Relaxed structures from a DFT study of an O vacancy near the interface of orthorhombic Hf0.5Zr0.5O2(100) on amorphous SiO2

They can include metastable forms and reference structures, such as a clean host or a free molecule. Learned potentials proposed many of the starting structures, and made any amorphous part.

A periodic cell (Hf25O173Si37Zr25, charge +2), relaxed in r2SCAN:
260
Lattice="11.3069 0 0 0.0483 11.343 0 0 0 25.8547" pbc="T T T"
O 9.716 7.899 0.003
O 11.159 10.238 0.039
O 9.212 2.076 0.149
O 6.815 1.077 0.24
O 0.463 6.819 0.233
O 5.01 7.68 0.221
O 5.13 4.193 0.311
O 7.341 8.865 0.298
O 2.421 10.927 0.347
Zr 2.345 1.818 0.996
Zr 9.295 4.106 1.015
Hf 1.269 5.103 1.011
Hf 3.574 9.299 1.004
Zr 11.296 8.573 1.203
Zr 4.669 5.863 1.251
Zr 6.822 10.66 1.339
Hf 10.419 0.622 1.432
Hf 5.786 2.714 1.358
Hf 8.247 7.354 1.38
O 4.173 1.613 1.844
O 1.889 8.47 1.826
O 8.787 10.818 1.751
O 11.038 3.808 1.863
O 6.594 6.247 1.868
O 7.594 3.344 2.191
O 5.251 10.066 2.402
O 0.859 1.082 2.46
O 2.037 3.323 2.533
O 3.048 5.542 2.46
O 8.905 5.582 2.598
O 4.165 7.849 2.632
O 9.877 7.933 2.554
O 10.998 10.253 2.678
O 6.415 1.014 2.777
O 5.218 4.081 2.942
O 0.667 6.236 2.9
O 7.468 8.739 2.928
O 9.732 1.764 2.998
O 2.964 10.76 3.026
Zr 7.038 5.117 3.613
Zr 2.413 7.349 3.605
Zr 4.539 0.491 3.677
Zr 0.264 2.855 3.67
Zr 9.252 9.687 3.736
Hf 5.641 8.578 3.949
Hf 7.92 1.796 3.99
Hf 3.406 4.081 3.991
Hf 10.291 6.319 4.035
Hf 1.225 10.879 3.994
O 5.823 6.526 4.449
O 3.518 2.021 4.504
O 10.357 4.27 4.519
O 1.232 8.8 4.471
O 8.106 11.127 4.517
O 0.488 1.277 5.034
O 7.295 3.537 4.961
O 2.761 5.807 5.038
O 5.063 10.32 5.034
O 9.563 8.086 5.056
O 8.449 5.823 5.214
O 1.669 3.556 5.256
O 3.93 8.082 5.25
O 10.704 10.379 5.281
O 6.18 1.287 5.363
O 6.974 8.815 5.643
O 9.173 2.02 5.711
O 4.691 4.263 5.694
O 0.201 6.536 5.708
O 2.488 11.097 5.702
Zr 2.301 1.807 6.317
Zr 9.092 4.077 6.293
Zr 4.563 6.341 6.275
Zr 0.064 8.634 6.29
Zr 6.842 10.883 6.306
Hf 10.344 0.639 6.625
Hf 8.103 7.422 6.596
Hf 3.641 9.679 6.622
Hf 5.824 2.876 6.663
Hf 1.346 5.136 6.661
O 6.407 6.246 7.105
O 1.916 8.569 7.124
O 4.125 1.75 7.208
O 10.935 3.986 7.163
O 8.668 10.844 7.175
O 0.808 1.131 7.606
O 9.876 7.955 7.638
O 7.593 3.437 7.682
O 3.121 5.672 7.664
O 5.389 10.237 7.659
O 8.759 5.689 7.84
O 11.022 10.219 7.837
O 4.262 7.988 7.875
O 6.512 1.16 8.008
O 1.98 3.399 7.962
O 0.738 6.271 8.343
O 7.492 8.574 8.321
O 9.743 1.769 8.412
O 5.212 3.96 8.428
O 3.05 10.827 8.379
Zr 6.914 5.226 8.919
Zr 2.498 7.43 8.89
Zr 9.198 9.745 8.898
Zr 4.735 0.643 8.989
Zr 0.164 2.894 8.97
Hf 10.19 6.424 9.178
Hf 1.205 10.827 9.155
Hf 5.683 8.708 9.305
Hf 7.914 1.934 9.362
Hf 3.412 4.032 9.388
O 5.671 6.614 9.697
O 1.198 8.767 9.651
O 10.283 4.367 9.809
O 3.52 1.971 10.025
O 8.28 11.29 9.987
O 0.621 1.215 10.12
O 9.586 8.159 10.233
O 2.722 5.831 10.271
O 5.165 10.473 10.256
O 7.285 3.708 10.407
O 8.383 5.993 10.401
O 10.695 10.386 10.368
O 3.874 8.222 10.591
O 6.183 1.462 10.68
O 1.585 3.556 10.654
O 11.292 6.557 11.02
O 7.011 8.961 10.952
O 9.157 2.221 11.146
O 4.653 4.301 11.087
O 2.229 10.816 11.15
Zr 0.119 8.671 11.435
Zr 2.16 1.54 11.543
Zr 9.024 4.297 11.49
Zr 4.437 6.417 11.488
Hf 9.975 0.427 11.667
Zr 6.723 10.962 11.714
Hf 8.213 7.574 11.837
Hf 1.222 5.293 11.873
Hf 5.888 3.038 12.154
O 6.371 6.423 12.178
O 1.788 8.207 12.333
Hf 3.294 9.499 12.388
O 10.861 4.021 12.488
O 0.244 1.498 12.62
O 8.464 11.114 12.615
O 2.987 5.826 12.883
O 9.853 8.231 12.883
O 11.01 10.357 12.949
O 3.421 0.933 13.01
O 8.771 5.83 12.991
O 5.137 10.353 13.102
O 6.039 1.248 13.2
O 4.589 7.752 13.248
O 1.888 3.265 13.297
O 7.441 3.826 13.252
Si 0.265 2.903 13.39
O 4.516 3.401 13.613
Si 6.095 7.274 13.606
O 7.288 8.319 13.569
Si 4.751 0.453 13.819
O 0.772 5.832 13.813
Si 10.327 9.325 13.991
Si 7.808 5.182 14.148
O 2.626 9.834 14.279
Si 3.149 3.489 14.425
Si 2.244 6.109 14.379
O 6.49 6.046 14.639
O 10.985 2.747 14.839
O 0.212 8.687 14.857
O 9.23 9.739 15.126
O 2.873 4.867 15.218
O 2.439 7.419 15.298
Si 1.768 8.897 15.255
O 4.647 0.505 15.45
O 2.859 2.324 15.519
O 8.724 5.041 15.478
O 0.342 0.346 15.967
Si 11.097 1.867 16.17
Si 4.05 1.692 16.409
O 9.44 7.466 16.54
Si 8.996 9.015 16.535
O 9.582 1.622 16.649
O 5.176 2.857 16.556
Si 9.398 5.825 16.728
O 1.528 9.517 16.797
O 10.818 5.134 17.084
O 0.619 2.753 17.233
O 7.515 9.278 17.154
Si 0.457 10.637 17.191
O 7.557 2.814 17.634
O 10.077 9.969 17.623
Si 6.051 3.298 17.83
O 3.549 1.336 17.93
Si 8.902 2.085 18.03
Si 11.187 3.909 18.105
O 6.024 4.888 18.072
O 8.577 5.54 18.067
O 0.603 0.188 18.519
O 6.823 7.279 18.672
Si 6.959 8.852 18.663
O 8.608 0.694 18.838
O 9.904 3.125 18.77
Si 7.184 5.738 18.812
O 5.508 2.537 19.136
Si 9.264 10.586 19.135
O 0.846 4.435 19.256
O 5.57 9.324 19.341
Si 4.131 1.755 19.416
O 8.19 9.475 19.54
O 1.567 6.973 19.69
O 1.33 9.563 19.835
Si 0.595 10.951 20.051
O 4.474 0.418 20.23
O 7.417 5.296 20.332
Si 1.319 5.505 20.343
O 10.332 10.662 20.311
O 3.275 2.654 20.483
Si 1.842 8.27 20.621
O 3.406 8.574 20.84
Si 4.979 8.897 20.819
O 2.73 5.113 20.993
O 1.118 0.569 21.176
O 5.17 4.3 21.237
O 5.693 7.562 21.384
Si 3.643 3.904 21.494
Si 6.691 4.648 21.605
O 0.248 5.64 21.554
Si 4.738 0.236 21.822
O 7.489 3.261 21.922
O 5.333 10.067 21.895
O 0.944 8.117 21.973
O 5.771 1.331 22.428
O 3.341 0.38 22.579
Si 1.772 0.701 22.653
Si 0.474 6.737 22.736
O 6.641 5.678 22.858
Si 5.715 7.011 22.913
Si 7.05 2.136 22.975
O 3.482 3.704 23.107
O 1.502 2.175 23.251
O 4.246 6.764 23.532
O 8.14 1.035 23.609
O 1.732 6.373 23.667
O 10.456 6.757 23.653
O 1.18 10.951 23.672
O 6.412 8.156 23.832
Si 2.622 2.894 24.224
O 7.028 2.942 24.454
Si 2.955 7.004 24.524
Si 7.927 1.712 25.091
O 3.416 1.784 25.073
O 2.792 8.516 25.08
Si 10.269 6.396 25.241
Si 5.982 8.692 25.27
Si 1.09 11.088 25.264
O 10.797 4.806 25.533
O 1.943 3.597 25.587
O 5.299 10.125 25.618
O 0.528 1.22 25.781
O 8.687 5.793 25.821
O 2.992 6.011 25.836

A periodic cell (Hf25O173Si37Zr25, charge +1, net moment 1 μB), relaxed in r2SCAN:
260
Lattice="11.3069 0 0 0.0483 11.343 0 0 0 25.8547" pbc="T T T"
O 2.957 6.007 0.044
O 9.706 7.94 0.007
O 11.175 10.264 0.023
O 6.802 1.139 0.227
O 9.27 1.997 0.181
O 4.996 7.678 0.232
O 0.425 6.811 0.26
O 7.318 8.87 0.309
O 5.095 4.192 0.364
O 2.443 10.921 0.367
Zr 2.383 1.833 0.988
Zr 9.168 4.106 0.978
Hf 1.171 5.037 0.988
Hf 3.582 9.303 1.026
Zr 11.302 8.602 1.186
Zr 4.663 5.864 1.282
Zr 6.835 10.728 1.275
Hf 10.418 0.656 1.404
Hf 5.877 2.756 1.395
Hf 8.248 7.377 1.403
O 8.794 10.791 1.738
O 4.223 1.615 1.81
O 10.989 3.676 1.812
O 1.888 8.456 1.84
O 6.596 6.243 1.888
O 7.644 3.344 2.393
O 5.3 10.083 2.381
O 0.893 1.087 2.45
O 2.042 3.37 2.496
O 3.106 5.571 2.547
O 8.897 5.613 2.604
O 4.17 7.889 2.648
O 9.914 7.938 2.556
O 11.019 10.255 2.668
O 6.455 1.02 2.781
O 0.675 6.162 2.914
O 5.247 4.082 2.998
O 7.498 8.689 2.978
O 2.991 10.745 3.027
O 9.752 1.676 3.066
Zr 4.565 0.504 3.643
Zr 0.253 2.861 3.63
Zr 7.054 5.131 3.65
Zr 2.421 7.345 3.604
Zr 9.266 9.709 3.717
Hf 5.657 8.595 3.948
Hf 7.932 1.822 4.025
Hf 3.412 4.095 4.002
Hf 10.295 6.32 4.025
Hf 1.233 10.893 3.973
O 3.509 2.014 4.481
O 10.331 4.259 4.516
O 5.815 6.542 4.475
O 1.23 8.797 4.474
O 8.104 11.121 4.532
O 0.5 1.287 5.028
O 5.071 10.338 5.025
O 7.287 3.565 5.051
O 2.758 5.824 5.082
O 9.567 8.103 5.059
O 1.672 3.567 5.249
O 8.46 5.841 5.23
O 3.933 8.097 5.257
O 10.715 10.391 5.274
O 6.184 1.304 5.363
O 4.678 4.269 5.723
O 0.191 6.533 5.719
O 6.96 8.82 5.675
O 2.481 11.096 5.707
O 9.172 2.031 5.75
Zr 2.307 1.814 6.294
Zr 9.101 4.094 6.305
Zr 4.571 6.357 6.278
Zr 0.072 8.64 6.272
Zr 6.851 10.895 6.298
Hf 10.361 0.645 6.613
Hf 8.115 7.438 6.596
Hf 3.647 9.69 6.61
Hf 5.845 2.894 6.669
Hf 1.361 5.143 6.66
O 6.418 6.252 7.12
O 1.923 8.572 7.129
O 4.133 1.754 7.199
O 10.948 3.991 7.17
O 8.678 10.851 7.182
O 0.817 1.142 7.601
O 9.884 7.97 7.646
O 7.612 3.448 7.724
O 3.135 5.676 7.692
O 5.394 10.249 7.657
O 8.77 5.703 7.849
O 11.035 10.227 7.831
O 4.271 7.999 7.882
O 6.525 1.171 8.008
O 1.993 3.406 7.959
O 7.503 8.585 8.34
O 9.758 1.768 8.432
O 5.226 3.967 8.442
O 0.747 6.279 8.352
O 3.059 10.833 8.384
Zr 6.924 5.24 8.924
Zr 2.503 7.442 8.887
Zr 9.212 9.758 8.891
Zr 4.74 0.657 8.972
Zr 0.173 2.903 8.961
Hf 1.213 10.837 9.145
Hf 10.2 6.44 9.178
Hf 5.69 8.723 9.302
Hf 7.924 1.95 9.362
Hf 3.417 4.055 9.377
O 5.675 6.628 9.709
O 1.203 8.777 9.656
O 10.289 4.377 9.814
O 3.531 1.985 10.023
O 8.29 11.299 10
O 0.642 1.225 10.113
O 9.594 8.174 10.242
O 2.728 5.848 10.283
O 5.178 10.489 10.251
O 7.29 3.723 10.426
O 8.391 6.006 10.406
O 10.706 10.4 10.367
O 1.591 3.57 10.649
O 3.882 8.24 10.605
O 6.192 1.477 10.678
O 11.298 6.568 11.026
O 7.008 8.968 10.97
O 4.656 4.315 11.093
O 9.161 2.232 11.156
O 2.236 10.822 11.151
Zr 0.127 8.684 11.433
Zr 2.171 1.551 11.528
Zr 9.034 4.308 11.49
Zr 4.447 6.431 11.491
Hf 9.97 0.433 11.665
Zr 6.732 10.976 11.705
Hf 8.219 7.584 11.839
Hf 1.231 5.302 11.868
Hf 5.898 3.051 12.142
O 6.382 6.424 12.188
O 1.792 8.221 12.342
Hf 3.299 9.512 12.381
O 10.868 4.028 12.492
O 0.25 1.502 12.611
O 8.469 11.118 12.625
O 2.994 5.833 12.887
O 9.862 8.235 12.887
O 3.425 0.935 13.005
O 8.78 5.837 12.995
O 11.012 10.365 12.954
O 5.145 10.359 13.099
O 6.046 1.257 13.192
O 1.896 3.274 13.281
O 7.448 3.829 13.26
O 4.601 7.753 13.26
Si 0.275 2.905 13.381
O 4.522 3.401 13.612
Si 6.106 7.274 13.614
O 7.3 8.316 13.585
Si 4.758 0.462 13.807
O 0.777 5.838 13.815
Si 10.335 9.328 13.992
Si 7.818 5.184 14.148
O 2.638 9.838 14.286
Si 3.151 3.491 14.413
Si 2.25 6.11 14.378
O 6.502 6.046 14.649
O 11.014 2.744 14.838
O 0.22 8.693 14.861
O 9.238 9.731 15.133
O 2.875 4.864 15.216
O 2.447 7.418 15.302
Si 1.779 8.896 15.252
O 4.655 0.52 15.439
O 2.838 2.318 15.497
O 8.74 5.041 15.476
O 0.349 0.331 15.972
Si 11.102 1.852 16.161
Si 4.032 1.697 16.39
O 5.129 2.889 16.547
Si 9.003 9.006 16.54
O 9.576 1.606 16.609
O 9.448 7.457 16.561
Si 9.401 5.814 16.737
O 1.539 9.505 16.801
O 10.818 5.117 17.105
O 0.603 2.729 17.245
O 7.52 9.273 17.154
Si 0.469 10.624 17.197
O 7.533 2.812 17.546
O 10.078 9.967 17.63
Si 6.034 3.29 17.813
O 3.534 1.324 17.904
Si 8.863 2.069 17.973
Si 11.158 3.876 18.117
O 6.014 4.872 18.101
O 8.569 5.51 18.065
O 0.634 0.17 18.523
O 9.856 3.091 18.744
O 6.841 7.265 18.653
Si 6.958 8.837 18.66
O 8.533 0.679 18.765
Si 7.184 5.724 18.823
O 5.523 2.481 19.103
Si 9.232 10.603 19.118
O 0.791 4.368 19.302
O 5.556 9.278 19.327
Si 4.132 1.721 19.39
O 8.182 9.473 19.542
O 1.493 6.91 19.686
O 1.17 9.478 19.822
Si 0.568 10.93 20.05
O 4.45 0.365 20.181
O 7.419 5.318 20.348
O 10.285 10.764 20.298
Si 1.286 5.45 20.369
O 3.289 2.631 20.453
Si 1.776 8.218 20.597
O 3.342 8.56 20.731
Si 4.923 8.84 20.786
O 2.724 5.082 20.969
O 1.166 0.495 21.171
O 5.173 4.28 21.204
O 5.602 7.503 21.385
Si 3.65 3.879 21.472
Si 6.691 4.63 21.605
O 0.246 5.583 21.604
Si 4.756 0.192 21.771
O 7.5 3.245 21.863
O 5.267 9.998 21.867
O 0.947 8.063 21.986
O 5.889 1.21 22.292
O 3.391 0.426 22.561
Si 1.81 0.686 22.648
Si 0.468 6.699 22.773
Si 7.061 2.114 22.93
O 6.614 5.66 22.857
Si 5.673 6.981 22.929
O 3.483 3.682 23.079
O 1.495 2.168 23.202
O 4.216 6.731 23.573
O 8.22 1.202 23.677
O 1.715 6.339 23.714
O 10.44 6.76 23.668
O 1.249 10.937 23.678
O 6.379 8.136 23.829
Si 2.604 2.885 24.196
O 6.782 2.945 24.326
Si 2.932 6.983 24.579
O 3.381 1.762 25.038
Si 7.883 1.954 25.139
O 2.766 8.504 25.103
Si 10.235 6.419 25.262
Si 5.967 8.685 25.273
Si 1.126 11.1 25.269
O 1.93 3.605 25.541
O 10.748 4.814 25.545
O 5.282 10.123 25.592
O 0.58 1.232 25.771
O 8.652 5.847 25.807

A periodic cell (Hf25O173Si37Zr25, charge +1, net moment 1 μB), relaxed in r2SCAN:
260
Lattice="11.3069 0 0 0.0483 11.343 0 0 0 25.8547" pbc="T T T"
O 11.244 10.23 0.018
O 6.789 1.018 0.091
O 2.906 5.984 0.148
O 9.368 1.841 0.241
O 4.981 7.623 0.219
O 7.3 8.818 0.227
O 0.386 6.77 0.287
O 4.946 4.118 0.355
O 2.504 10.907 0.381
Zr 9.141 4.104 0.937
Zr 2.434 1.829 0.973
Hf 1.123 4.98 0.984
Hf 3.595 9.274 1.058
Zr 11.318 8.576 1.195
Hf 5.935 2.757 1.321
Zr 4.667 5.813 1.3
Zr 6.862 10.662 1.269
Hf 10.5 0.58 1.435
Hf 8.25 7.38 1.391
O 8.83 10.72 1.721
O 4.28 1.594 1.762
O 10.936 3.679 1.827
O 6.615 6.192 1.851
O 1.894 8.431 1.863
O 7.696 3.304 2.386
O 5.324 10.069 2.382
O 0.956 1.073 2.459
O 2.039 3.388 2.453
O 3.188 5.565 2.638
O 8.912 5.591 2.574
O 9.918 7.914 2.555
O 6.51 1.002 2.71
O 4.184 7.889 2.653
O 11.061 10.216 2.683
O 0.702 6.13 2.919
O 7.492 8.687 2.937
O 5.292 4.034 2.96
O 3.03 10.722 3.036
O 9.798 1.607 3.086
Zr 4.618 0.504 3.615
Zr 0.267 2.842 3.627
Zr 7.07 5.108 3.643
Zr 2.441 7.323 3.623
Zr 9.285 9.689 3.721
Hf 7.962 1.801 4.007
Hf 3.44 4.07 4.018
Hf 10.312 6.294 4.019
Hf 5.666 8.583 3.957
Hf 1.277 10.873 3.989
O 3.511 1.982 4.448
O 10.344 4.234 4.511
O 5.836 6.524 4.457
O 1.256 8.785 4.492
O 8.103 11.095 4.513
O 0.515 1.274 5.031
O 7.307 3.546 5.038
O 5.077 10.332 5.022
O 2.764 5.807 5.116
O 9.578 8.085 5.053
O 1.691 3.55 5.237
O 8.477 5.824 5.218
O 6.19 1.292 5.32
O 3.953 8.079 5.26
O 10.725 10.377 5.274
O 9.178 2.011 5.746
O 4.703 4.252 5.703
O 0.196 6.518 5.713
O 6.976 8.808 5.662
O 2.482 11.079 5.723
Zr 2.312 1.798 6.296
Zr 9.111 4.078 6.303
Zr 4.578 6.344 6.288
Zr 0.082 8.628 6.279
Zr 6.858 10.887 6.289
Hf 10.372 0.631 6.616
Hf 8.129 7.425 6.595
Hf 3.659 9.677 6.618
Hf 5.863 2.875 6.662
Hf 1.369 5.133 6.666
O 6.433 6.238 7.107
O 1.932 8.56 7.133
O 4.144 1.74 7.181
O 10.954 3.977 7.165
O 8.685 10.836 7.169
O 0.829 1.134 7.608
O 9.893 7.96 7.646
O 7.622 3.439 7.718
O 3.148 5.661 7.701
O 5.407 10.239 7.657
O 8.782 5.694 7.849
O 11.043 10.221 7.837
O 4.28 7.986 7.875
O 6.531 1.164 7.983
O 1.993 3.398 7.955
O 0.75 6.273 8.347
O 7.511 8.569 8.329
O 9.762 1.763 8.423
O 5.233 3.957 8.424
O 3.066 10.821 8.383
Zr 6.933 5.235 8.921
Zr 2.504 7.442 8.896
Zr 9.216 9.751 8.895
Zr 4.744 0.654 8.975
Zr 0.172 2.895 8.966
Hf 10.207 6.438 9.19
Hf 1.221 10.835 9.16
Hf 5.701 8.717 9.3
Hf 7.928 1.943 9.359
Hf 3.42 4.054 9.365
O 5.683 6.622 9.695
O 1.208 8.778 9.668
O 10.305 4.375 9.829
O 3.522 1.982 10.002
O 8.284 11.294 9.978
O 0.624 1.223 10.124
O 9.599 8.174 10.248
O 2.715 5.84 10.277
O 5.164 10.48 10.258
O 7.289 3.722 10.423
O 8.399 6.003 10.409
O 10.709 10.397 10.375
O 6.183 1.476 10.649
O 3.883 8.228 10.575
O 1.593 3.56 10.66
O 11.301 6.568 11.036
O 7.018 8.971 10.954
O 9.162 2.232 11.146
O 4.651 4.321 11.066
O 2.258 10.852 11.148
Zr 2.165 1.573 11.538
Zr 9.032 4.307 11.501
Zr 4.44 6.429 11.475
Zr 0.126 8.69 11.465
Hf 9.989 0.438 11.672
Zr 6.734 10.982 11.7
Hf 1.212 5.284 11.884
Hf 8.232 7.588 11.85
Hf 5.894 3.072 12.125
O 6.376 6.416 12.177
O 1.809 8.258 12.341
Hf 3.333 9.528 12.359
O 10.838 4.02 12.546
O 0.256 1.508 12.63
O 8.463 11.141 12.608
O 2.978 5.85 12.865
O 9.876 8.23 12.914
O 3.451 1.023 13.002
O 8.775 5.844 13.006
O 10.977 10.372 12.962
O 5.152 10.417 13.117
O 6.072 1.3 13.164
O 7.439 3.841 13.248
O 4.602 7.774 13.226
O 1.844 3.315 13.328
Si 0.233 2.889 13.447
O 7.284 8.332 13.55
O 4.508 3.463 13.59
Si 6.102 7.28 13.594
Si 4.78 0.535 13.805
O 0.766 5.893 13.808
Si 10.313 9.342 14.035
Si 7.809 5.188 14.154
O 2.679 9.905 14.231
Si 3.14 3.564 14.402
Si 2.243 6.176 14.357
O 6.496 6.064 14.643
O 10.893 2.661 14.874
O 0.259 8.79 14.885
O 9.174 9.693 15.143
O 2.874 4.939 15.205
Si 1.835 8.984 15.238
O 2.48 7.49 15.25
O 4.746 0.699 15.436
O 2.848 2.403 15.499
O 8.707 4.998 15.489
O 0.292 0.322 16.017
Si 10.998 1.797 16.233
Si 4.087 1.868 16.372
O 9.446 7.42 16.425
O 5.078 3.167 16.555
Si 9.167 9.007 16.62
Si 9.403 5.83 16.701
O 9.488 1.576 16.805
O 1.728 9.607 16.769
O 10.827 5.132 17.059
Si 0.472 10.536 17.194
O 0.533 2.709 17.267
O 10.377 9.724 17.45
O 7.501 3.129 17.451
O 7.756 9.241 17.459
Si 6.008 3.621 17.792
O 3.616 1.447 17.877
Si 8.742 2.318 18.021
Si 11.159 3.921 18.093
O 8.607 5.626 18.077
O 6.058 5.205 18.179
O 0.626 0.072 18.562
O 9.813 3.264 18.77
Si 7.058 8.954 18.909
Si 7.33 5.863 18.987
O 8.135 1.196 19.057
O 5.515 2.765 19.072
O 5.455 9.068 19.201
Si 4.199 1.866 19.342
O 0.824 4.374 19.271
O 7.349 7.436 19.324
O 1.321 6.933 19.682
O 7.762 10.042 19.953
Si 8.499 0.069 20.108
O 4.651 0.503 20.074
O 0.546 9.398 20.073
Si 0.33 10.977 20.073
O 3.275 2.657 20.431
O 7.49 5.088 20.39
Si 1.265 5.459 20.353
O 3.081 8.75 20.451
O 10.075 11.292 20.468
Si 1.542 8.254 20.588
Si 4.686 8.754 20.623
O 2.747 5.146 20.901
O 1.146 0.418 21.157
O 5.15 4.236 21.267
O 5.211 7.402 21.345
Si 3.596 3.906 21.458
Si 4.722 0.126 21.641
O 0.269 5.497 21.635
Si 6.646 4.606 21.665
O 5.092 9.908 21.691
O 7.412 3.228 22.127
O 1.04 7.951 22.096
O 5.966 0.954 22.31
O 3.402 0.499 22.432
Si 7.373 1.669 22.396
Si 1.805 0.661 22.607
O 6.557 5.731 22.82
Si 0.482 6.596 22.823
Si 5.504 6.978 22.897
O 3.373 3.705 23.051
O 1.44 2.129 23.168
O 8.206 1.34 23.718
O 4.136 6.624 23.651
O 10.422 6.718 23.664
O 6.208 8.186 23.731
O 1.342 10.899 23.678
O 1.662 6.201 23.829
Si 2.534 2.866 24.167
Si 2.867 6.921 24.66
O 3.355 1.749 24.974
O 2.715 8.457 25.134
Si 5.912 8.65 25.242
Si 7.997 1.858 25.258
Si 10.222 6.42 25.266
Si 1.2 11.067 25.271
O 1.886 3.578 25.516
O 10.719 4.783 25.529
O 7.498 3.362 25.558
O 5.243 10.079 25.608
O 0.636 1.193 25.775
O 8.663 5.877 25.805
O 9.716 7.962 25.849
